Relaxed structures: amorphous La37Hf34Al29 oxide

A learned potential made each cell by melting and quenching, and DFT then relaxed it at 0 K.

A cell of the glass, with its volume free (Al11Hf13La13O62), relaxed in r2SCAN+rVV10:
99
Lattice="11.0292 0 0 0 11.0292 0 0 0 11.0292" pbc="T T T"
La 2.381 5.553 0.078
La 1.151 10.335 0.131
O 9.597 0.559 0.208
La 9.461 5.406 0.211
Hf 8.832 9.657 0.174
O 2.468 3.008 0.329
La 5.763 6.816 0.27
O 10.348 3.115 0.52
O 5.403 9.143 0.514
O 7.2 11.019 0.854
O 7.08 3.237 1.13
O 10.473 9.318 1.38
O 2.873 9.778 1.466
O 3.908 6.578 1.637
La 4.675 2.75 1.74
O 1.269 7.307 1.813
O 7.891 8.61 1.816
O 1.191 0.81 1.887
Hf 1.123 2.811 1.862
La 8.633 1.875 2.112
Hf 6.278 9.839 2.238
O 9.681 6.254 2.349
O 1.22 4.814 2.371
O 6.934 6.329 2.543
Hf 2.965 8.087 2.544
Al 0.327 6.265 2.862
O 5.485 0.749 3.076
O 2.778 2.675 3.088
Al 8.438 7.33 3.066
Al 10.731 9.453 3.117
O 10.59 2.651 3.19
O 4.709 9.048 3.226
La 2.932 0.188 3.393
O 5.079 4.233 3.363
O 10.009 10.999 3.613
O 1.372 9.311 3.791
Hf 6.711 5.064 4.109
O 9.645 8.388 4.08
O 8.039 3.587 4.183
O 7.016 9.922 4.176
Al 10.867 1.349 4.3
La 3.045 4.926 4.251
O 3.195 7.323 4.475
O 0.455 6.523 4.606
Al 5.964 0.245 4.728
O 8.07 6.576 4.779
O 1.436 1.052 4.909
La 5.466 8.135 5.314
O 9.802 1.714 5.611
Al 9.087 3.29 5.58
O 5.479 5.716 5.624
O 4.612 10.594 5.599
La 8.867 10.286 5.709
O 7.051 1.098 5.751
Hf 9.803 6.644 5.85
La 1.668 8.265 5.942
O 10.202 4.602 6.074
O 2.6 5.105 6.442
Al 1.456 0.98 6.646
O 7.068 8.952 6.761
O 0.418 10.559 6.855
O 7.995 3.435 7.02
O 1.294 2.614 7.231
O 9.733 8.417 7.15
O 3.779 8.675 7.242
O 0.459 6.595 7.323
O 2.96 0.593 7.439
Al 4.298 10.498 7.401
Hf 0.973 4.519 7.517
O 8.715 6.219 7.636
Hf 7.168 1.63 7.668
La 4.583 5.374 7.922
O 9.006 0.547 7.959
O 5.755 0.244 8.16
Al 8.655 4.574 8.189
O 5.565 3.06 8.318
Hf 7.721 7.981 8.34
Al 10.548 10.793 8.327
O 10.173 3.879 8.822
O 6.148 6.948 8.763
O 2.43 4.421 8.939
Hf 10.809 7.663 8.957
Al 3.295 8.481 8.988
O 1.551 8.609 9.061
La 3.13 2.214 9.181
O 0.484 0.974 9.287
O 3.965 10.054 9.41
O 7.878 2.06 9.592
O 7.404 9.578 9.645
O 10.283 9.613 9.601
O 7.713 4.779 9.714
O 3.717 6.972 9.719
Hf 9.908 2.06 9.881
O 0.282 6.144 10.14
O 8.967 7.56 10.125
Hf 6.402 3.332 10.241
Hf 5.769 10.662 10.213
O 5.122 1.552 10.654
O 4.886 4.568 10.73

A cell of the glass, with its volume free (Al11Hf13La15O65), relaxed in r2SCAN+rVV10:
104
Lattice="11.2996 0 0 0 11.2996 0 0 0 11.2996" pbc="T T T"
La 2.207 0.304 0.234
O 3.601 6.37 0.242
O 9.527 1.079 0.701
O 5.55 8.549 0.672
Hf 2.842 4.377 0.83
O 7.353 10.868 0.865
Hf 10.787 2.616 1.021
O 4.964 3.998 0.964
La 10.566 6.035 1.045
O 7.713 5.202 1.144
La 9.851 10.063 1.108
O 2.878 9.298 1.182
La 5.592 6.309 1.552
O 5.623 1.496 1.656
Hf 7.699 1.449 1.793
O 2.552 2.44 1.77
O 9.051 3.144 2.247
O 0.297 4.269 2.214
O 8.584 8.297 2.259
O 1.765 11.284 2.617
O 3.381 5.095 2.675
La 6.558 9.679 2.743
Al 7.855 4.464 2.819
O 11.238 7.404 2.829
Al 2.83 9.916 2.829
O 11.238 1.888 3.01
O 8.384 0.081 3.11
Al 1.695 1.667 3.132
La 4.627 3.086 3.344
O 9.272 5.498 3.267
O 6.464 5.397 3.433
O 4.396 10.46 3.424
O 7.025 2.828 3.476
La 1.976 6.536 3.797
O 5.004 7.725 3.801
Hf 10.468 3.825 3.89
Hf 9.4 7.479 3.854
O 2.459 8.898 4.247
O 2.47 2.399 4.533
La 10.003 0.248 4.752
O 0.181 5.254 4.841
O 7.576 7.536 4.868
O 10.069 9.083 4.932
Hf 5.791 6.333 5.112
Hf 4.414 9.325 5.149
O 8.802 3.901 5.242
Al 7.233 3.083 5.311
O 6.392 10.271 5.251
O 5.761 4.083 5.398
O 10.849 2.543 5.482
O 3.785 5.784 5.506
O 0.996 0.291 5.694
O 7.999 1.479 5.813
O 1.485 7.071 6.242
Al 6.665 0.391 6.303
O 5.326 1.514 6.339
Hf 1.444 2.13 6.291
La 0.995 9.415 6.332
O 5.238 8.016 6.463
O 9.449 6.691 6.563
La 8.193 8.967 6.666
O 3.291 10.014 6.651
Hf 11.196 5.777 6.767
O 1.712 4.363 6.923
Al 2.674 5.905 6.865
Hf 9.448 2.642 7.037
O 9.625 10.912 6.958
O 6.326 6.021 7.295
O 7.461 3.539 7.36
La 4.7 3.686 7.36
O 2.845 2.026 7.728
O 10.005 4.446 7.82
O 0.009 2.047 7.891
Hf 8.194 5.587 7.878
O 6.608 10.818 7.873
Al 5.063 7.173 7.997
La 4.247 0.245 8.105
O 3.778 5.986 8.2
O 10.946 8.753 8.36
O 0.741 6.186 8.596
O 8.735 1.845 8.808
O 8.286 7.423 8.832
O 5.646 2.42 9.132
Al 7.345 2.85 9.103
La 10.399 0.287 9.264
La 1.111 3.775 9.322
O 5.064 8.28 9.345
Al 0.756 7.734 9.418
Al 9.618 8.332 9.495
O 7.672 4.609 9.607
O 2.227 8.587 9.673
O 8.934 9.785 10.15
La 6.579 9.965 10.244
O 4.465 0.305 10.515
O 3.262 3.11 10.529
O 10.737 7.659 10.665
O 0.607 1.953 10.808
Hf 3.695 8.209 10.966
O 0.288 10.553 11.031
Hf 5.092 2.285 11.135
O 7.269 2.583 11.128
O 9.923 3.993 11.109
Al 8.182 4.118 11.201
O 1.231 5.086 11.221

A cell of the glass, with its volume free (Al11Hf13La15O65), relaxed in r2SCAN+rVV10:
104
Lattice="11.3593 0 0 0 11.3593 0 0 0 11.3593" pbc="T T T"
O 8.184 10.165 0.004
O 1.079 3.558 0.141
O 10.101 6.113 0.303
O 3.727 2.728 0.43
O 5.8 0.104 1.071
O 0.296 1.316 1.143
O 6.955 6.502 1.084
Al 5.539 9.713 1.246
La 3.633 6.822 1.346
O 7.982 1.841 1.439
O 1.388 6.179 1.351
Hf 5.539 2.119 1.52
Hf 2.277 1.99 1.624
O 10.115 10.493 1.563
O 8.829 4.49 1.722
O 3.941 9.188 1.74
La 8.882 7.873 1.807
O 2.176 11.292 1.877
La 11.254 4.581 2.148
O 6.092 3.986 2.16
Al 0.324 11.102 2.158
O 0.852 9.262 2.399
O 6.666 9.304 2.569
Al 6.601 5.71 2.688
La 8.018 11.245 2.729
O 3.954 1.868 2.834
Al 2.599 9.709 2.766
Hf 8.062 3.162 3.007
O 1.49 3.075 3.127
O 4.95 6.169 3.248
O 10.759 6.739 3.277
O 6.529 1.768 3.509
O 7.697 6.977 3.489
O 2.463 7.666 3.473
Al 0.7 7.903 3.558
O 11.3 0.305 3.762
O 9.005 9.224 3.934
O 9.88 3.284 3.957
O 7.32 4.661 4.129
O 2.823 10.219 4.435
La 5.131 3.76 4.602
Hf 6.99 8.619 4.595
O 2.783 5.042 4.664
La 4.516 0.459 4.798
O 9.079 0.541 4.795
Al 2.07 3.475 4.767
Hf 3.715 6.876 4.893
Hf 10.787 1.838 5.148
O 5.121 8.319 5.096
O 0.384 8.712 5.127
Hf 10.347 10.218 5.097
La 9.179 5.877 5.153
O 6.579 10.49 5.389
O 3.291 2.412 5.479
O 0.792 3.114 5.883
O 4.948 5.651 6.062
O 5.928 2.058 6.25
O 7.518 7.44 6.228
O 0.501 11.357 6.208
Hf 1.868 9.785 6.325
O 2.945 7.891 6.522
O 7.85 4.651 6.724
La 7.948 0.536 6.846
O 9.758 2.087 6.807
O 9.419 9.876 6.807
O 3.353 11.039 6.945
Hf 6.454 5.929 7.23
O 10.116 6.146 7.229
La 5.208 9.421 7.445
La 2.28 1.927 7.697
Al 5.93 2.72 7.861
O 1.01 9.132 8.118
La 9.464 3.926 8.204
La 10.086 8.15 8.193
O 5.692 4.396 8.449
O 7.518 2.25 8.48
O 5.622 7.197 8.593
O 4.471 2.164 8.729
La 3.093 6.896 8.756
O 0.351 3.159 8.936
O 6.861 10.57 8.851
O 3.736 9.14 9.038
O 2.819 4.332 9.181
O 0.714 5.997 9.628
O 8.047 7.971 9.7
O 1.606 0.981 9.841
Al 1.244 4.335 9.885
O 7.894 5.262 10.036
La 2.021 10.076 10.029
Hf 4.552 3.701 10.12
Al 7.189 9.433 10.13
O 10.097 0.351 10.198
La 7.73 1.249 10.521
Hf 6.545 6.671 10.467
Hf 11.318 1.913 10.588
O 9.608 3.22 10.666
O 10.905 8.909 10.738
O 4.698 5.72 10.764
O 2.33 7.821 10.851
O 6.132 2.792 11.014
O 5.905 8.723 11.149
Hf 0.483 7.121 11.223
Al 9.924 10.307 11.215
Al 8.94 4.746 11.339

A cell of the glass, with its volume free (Al11Hf13La13O62), relaxed in r2SCAN+rVV10:
99
Lattice="11.0742 0 0 0 11.0742 0 0 0 11.0742" pbc="T T T"
Hf 8.457 7.562 0.017
O 1.517 10.174 0.134
Al 9.033 2.277 0.152
O 4.964 3.636 0.229
O 8.615 4.053 0.24
Al 6.795 3.96 0.344
O 6.422 7.972 0.32
O 9.438 0.506 0.425
O 7.216 2.034 0.419
Hf 3.562 10.45 0.582
Hf 7.479 11.061 0.863
O 3.433 1.492 1.257
O 10.343 2.835 1.313
O 5.47 10.767 1.318
Al 3.795 6.97 1.434
La 1.716 4.337 1.489
O 8.287 9.331 1.59
O 8.691 6.511 1.661
La 10.683 9.819 1.798
O 2.082 6.856 1.88
O 3.859 8.72 1.883
O 6.88 4.214 2.14
Hf 9.066 4.624 2.251
O 5.093 6.41 2.448
La 5.59 2.096 2.61
La 6.168 8.729 2.594
O 2.231 10.575 2.666
Al 2.535 1.225 2.813
O 10.933 5.254 2.762
Al 10.652 2.071 2.893
O 1.281 2.375 2.938
O 7.299 0.557 2.961
O 10.274 0.432 3.359
Al 3.121 9.264 3.401
O 10.839 8.28 3.51
Hf 1.071 6.676 3.636
O 9.455 2.99 3.807
Hf 6.236 5.46 3.811
O 3.782 1.416 4.003
O 2.339 5.074 3.961
O 8.286 5.361 4.09
O 2.347 8.137 4.444
O 4.461 9.841 4.415
O 5.803 3.517 4.533
O 6.634 7.523 4.471
La 8.921 7.668 4.8
La 8.539 0.807 4.931
O 4.884 5.773 5.249
Al 3.317 5.062 5.382
O 0.106 6.481 5.526
O 1.565 0.512 5.639
Hf 3.634 0.225 5.654
La 9.668 4.362 5.764
O 9.243 9.708 6.02
La 0.863 9.249 6.124
O 3.464 3.564 6.338
La 4.61 7.927 6.272
O 7.615 2.693 6.382
O 5.159 1.099 6.599
O 10.13 1.989 6.65
Hf 5.657 3.214 6.581
O 2.756 6.259 6.578
O 8.59 6.419 6.692
O 3.046 9.677 6.703
Al 0.576 1.145 6.943
Al 1.082 6.267 6.993
O 0.81 4.592 7.485
Al 2.294 3.589 7.665
O 6.041 4.849 7.686
O 5.668 9.692 7.84
Al 8.746 2.295 7.86
O 7.845 0.738 8.002
O 1.645 2.008 8.026
O 0.762 7.653 8.003
O 0.094 10.812 7.956
O 8.85 4.113 8.053
Hf 7.767 5.838 8.388
La 8.934 9.731 8.371
Hf 5.872 0.513 8.54
O 4.947 7.083 8.544
O 5.347 2.477 8.737
O 3.264 4.074 9.037
O 7.58 7.883 9.039
O 9.63 2.152 9.513
Hf 4.775 5.335 9.498
Hf 5.663 8.626 9.639
La 10.638 4.424 9.669
O 9.236 6.182 9.779
O 4.142 0.477 9.927
La 0.567 0.847 10.033
O 6.868 10.439 10.055
O 6.639 5.292 10.22
La 1.477 7.793 10.236
Hf 3.767 2.427 10.292
O 3.798 8.96 10.341
O 10.065 8.737 10.624
O 1.766 2.716 10.697
O 0.888 5.706 10.864
O 3.723 6.26 10.926

A cell of the glass, with its volume free (Al11Hf13La15O65), relaxed in r2SCAN+rVV10:
104
Lattice="11.2586 0 0 0 11.2586 0 0 0 11.2586" pbc="T T T"
O 1.227 4.638 0.091
La 4.817 8.639 0.526
La 10.435 3.349 0.601
O 8.078 11.04 0.607
O 3.758 4.005 0.783
O 7.248 8.494 0.997
O 5.392 1.211 1.223
Al 7.21 1.308 1.189
La 1.781 10.804 1.23
O 2.51 1.956 1.292
La 0.357 7.125 1.284
Hf 8.435 6.844 1.419
O 7.014 5.441 1.51
O 2.594 6.525 1.539
Al 2.274 4.801 1.649
Al 4.301 2.452 1.707
O 9.705 5.271 1.749
Hf 5.032 5.433 1.82
O 11.191 1.306 1.893
O 9.638 8.666 2.02
O 8.63 2.244 2.053
O 4 10.149 2.138
O 1.483 8.852 2.408
Hf 8.011 9.945 2.395
O 1.006 3.994 2.52
O 5.552 3.537 2.624
O 5.058 7.233 2.685
O 6.991 0.441 2.849
Al 9.847 1.347 3.077
Hf 5.085 0.061 3.249
Hf 1.48 2.217 3.274
La 7.882 4.139 3.288
O 3.464 4.949 3.258
O 3.918 1.813 3.416
O 8.262 6.788 3.541
O 9.412 10.981 3.576
O 1.559 0.185 3.732
O 6.595 9.333 3.692
O 11.253 6.936 3.841
La 2.786 7.358 3.904
La 11.223 9.534 3.94
O 10.808 2.402 4.202
Hf 6.329 7.432 4.326
Hf 4.402 3.637 4.546
O 6.065 5.259 4.54
O 2.367 3.06 4.951
Hf 9.753 6.627 5.092
O 4.649 10.899 5.182
O 8.553 2.13 5.321
O 4.62 7.664 5.326
O 9.193 4.66 5.362
O 1.596 8.973 5.544
O 5.811 2.541 5.671
Al 9.989 3.043 5.654
O 10.301 8.407 5.93
O 7.599 7.317 5.986
La 2.329 11.257 5.971
Al 7.231 1.757 6.317
O 4.16 4.428 6.447
O 2.339 6.768 6.515
O 7.212 0.031 6.582
O 0.043 0.199 6.552
Al 5.6 10.557 6.593
O 11.091 6.127 6.699
Al 0.773 7.763 6.697
La 1.746 4.378 6.786
La 6.825 4.967 6.778
La 9.369 10.313 6.834
O 10.884 3.025 7.165
Hf 3.96 7.859 7.277
O 5.847 8.997 7.276
O 2.174 1.91 7.574
Al 7.164 7.82 7.723
O 3.295 9.703 7.668
O 5.023 0.385 7.894
O 7.327 2.437 7.988
La 4.519 2.637 7.973
O 5.595 6.655 7.983
O 8.137 6.329 8.212
Hf 0.247 1.283 8.298
O 0.5 8.268 8.408
O 8.168 9.076 8.579
O 9.746 0.226 8.871
La 10.099 5.905 8.955
O 3.347 7.221 9.104
O 1.44 10.997 9.102
O 3.095 4.255 9.156
O 6.015 4.258 9.205
La 7.118 0.181 9.346
Hf 3.661 10.901 9.315
Hf 4.525 5.704 9.505
Al 7.511 3.343 9.596
Al 1.33 9.273 9.589
O 9.072 4.055 9.903
O 3.623 1.553 9.986
O 0.569 2.32 10.074
O 5.368 10.267 10.185
Hf 2.338 3.012 10.616
La 9.403 9.429 10.601
O 2.847 9.517 10.608
O 7.287 2.079 10.781
O 9.586 7.108 10.962
O 0.339 9.2 11.069
O 5.058 6.342 11.249

A cell of the glass, with its volume free (Al11Hf13La13O62), relaxed in r2SCAN+rVV10:
99
Lattice="11.3974 0 0 0 11.3974 0 0 0 11.3974" pbc="T T T"
O 4.723 9.716 0.03
O 7.625 11.04 0.108
O 6.232 4.61 0.558
La 2.054 9.854 0.562
Hf 0.434 6.618 0.725
O 5.961 7.349 0.706
O 3.276 7.583 1.102
O 1.013 0.323 1.241
La 8.043 6.225 1.223
Al 4.824 8.514 1.325
O 9.934 10.018 1.255
O 0.086 2.957 1.357
O 8.78 3.774 1.542
Al 8.257 10.618 1.72
Hf 10.732 1.076 1.809
O 10.109 7.207 1.914
O 5.566 0.492 1.978
La 6.963 2.558 2.195
O 7.235 9.346 2.246
O 1.156 5.566 2.359
O 0.895 8.675 2.356
Al 10.56 8.777 2.44
O 8.807 0.639 2.656
O 4.279 9.271 2.819
Hf 0.381 3.897 3.218
La 2.617 7.352 3.361
O 7.316 6.852 3.588
O 11.108 1.742 3.725
O 9.463 9.235 3.714
Hf 5.174 10.946 3.704
Al 7.63 8.628 3.813
O 6.461 3.917 4
O 10.3 4.571 4.224
O 4.1 5.62 4.2
O 1.904 3.419 4.399
O 6.17 1.19 4.451
O 6.356 9.617 4.621
Hf 6.033 5.781 4.684
O 3.485 11.261 4.736
Hf 9.843 1.173 5.212
O 2.254 8.584 5.297
Al 9.721 9.201 5.439
Hf 2.933 4.678 5.636
O 1.484 6.052 5.603
O 8.223 8.299 5.622
Hf 6.328 2.689 5.691
La 9.476 5.99 5.712
O 8.377 2.297 5.906
Al 3.078 9.974 5.867
O 4.312 3.08 5.964
O 10.893 8.044 5.953
O 10.096 10.765 6.011
La 1.971 1.572 6.069
O 5.512 7.148 6.072
Al 1.178 7.618 6.283
O 6.88 4.904 6.392
O 11.022 1.841 6.581
Hf 6.446 9.028 6.582
O 4.498 9.669 6.87
O 1.906 10.707 6.972
O 2.088 3.636 7.244
O 7.239 10.694 7.187
O 3.963 5.286 7.373
O 10.316 5.171 7.551
O 5.995 2.05 7.662
Hf 5.741 6.138 7.892
La 9.447 3.082 8.021
O 1.212 7.769 8.013
O 7.057 7.734 8.078
Al 6.846 0.605 8.241
O 3.165 1.454 8.248
Hf 4.112 3.259 8.181
La 0.072 9.806 8.269
La 1.047 5.292 8.72
La 3.564 10.679 8.822
O 8.346 1.133 8.983
O 5.728 4.394 9.155
O 4.905 7.106 9.447
O 5.838 11.133 9.42
O 11.235 3.236 9.666
O 1.411 10.823 9.806
O 3.095 3.701 9.873
O 9.717 10.239 9.867
O 8.384 3.85 10.084
La 6.657 8.694 10.175
Al 8.872 0.302 10.399
La 1.694 1.878 10.494
Al 6.681 3.712 10.504
O 1.759 5.966 10.792
O 3.542 0.657 11.046
O 8.602 7.917 11.025
O 0.175 8.401 11.05
O 6.289 2.122 11.116
La 4.161 5.745 11.12
Al 9.935 9.013 11.111
Hf 9.968 3.595 11.324
O 10.45 5.505 11.304
Hf 5.45 0.342 11.38
O 9.844 1.399 11.384
